Relaxed structures from a DFT study of the aqueous cleavage of the Si-Si bond of SiH2(SiH3)-SiH3 (a cluster model of silicon) by two HF; 3 further explicit waters, its parts already together

They can include metastable forms and fragments. Learned potentials proposed many of the starting structures.

The reactants' complex (2 F, 16 H, 3 O and 3 Si atoms, singlet), relaxed in B3LYP-D4 in a continuum of water:
24
pbc="F F F"
Si 1.54 0.28 -2.26
Si 1.459 1.039 -0.04
Si 2.666 -0.412 1.355
F -1.859 -0.629 -1.937
F -2.827 1.078 1.608
O -2.531 1.504 -1.018
O -0.87 -2.157 0.112
O -1.477 -0.773 2.299
H 0.632 1.059 -3.141
H 1.177 -1.158 -2.34
H 2.93 0.434 -2.77
H 2.06 2.401 0.028
H 0.055 1.135 0.433
H 2.577 0.005 2.78
H 2.124 -1.793 1.236
H 4.099 -0.436 0.958
H -2.129 0.278 -1.555
H 0.076 -2.318 -0.025
H -1.829 2.163 -1.141
H -2.629 1.4 -0.04
H -2.229 0.281 1.913
H -1.16 -1.632 -0.665
H -1.189 -1.291 1.49
H -0.663 -0.456 2.721

The products' complex (2 F, 16 H, 3 O and 3 Si atoms, singlet), relaxed in B3LYP-D4 in a continuum of water:
24
pbc="F F F"
Si 1.44 -0.573 1.092
Si 1.674 -1.296 -1.132
Si -1.767 -3.146 -0.163
F 0.727 1.171 -1.359
F 2.278 -2.835 -1.054
O -1.417 3.009 1.093
O 1.216 3.324 0.35
O -1.596 1.284 -0.906
H 2.334 0.583 1.355
H 1.809 -1.673 2.022
H 0.039 -0.171 1.369
H 2.685 -0.566 -1.927
H 0.402 -1.459 -1.87
H -1.608 -3.757 -1.505
H -2.254 -1.752 -0.305
H -0.459 -3.138 0.536
H -1.925 0.419 -0.61
H -1.642 1.893 -0.107
H -0.451 3.177 0.957
H -1.485 2.606 1.973
H 1.205 2.582 -0.288
H 1.866 3.06 1.02
H -2.743 -3.932 0.632
H -0.33 1.191 -1.175
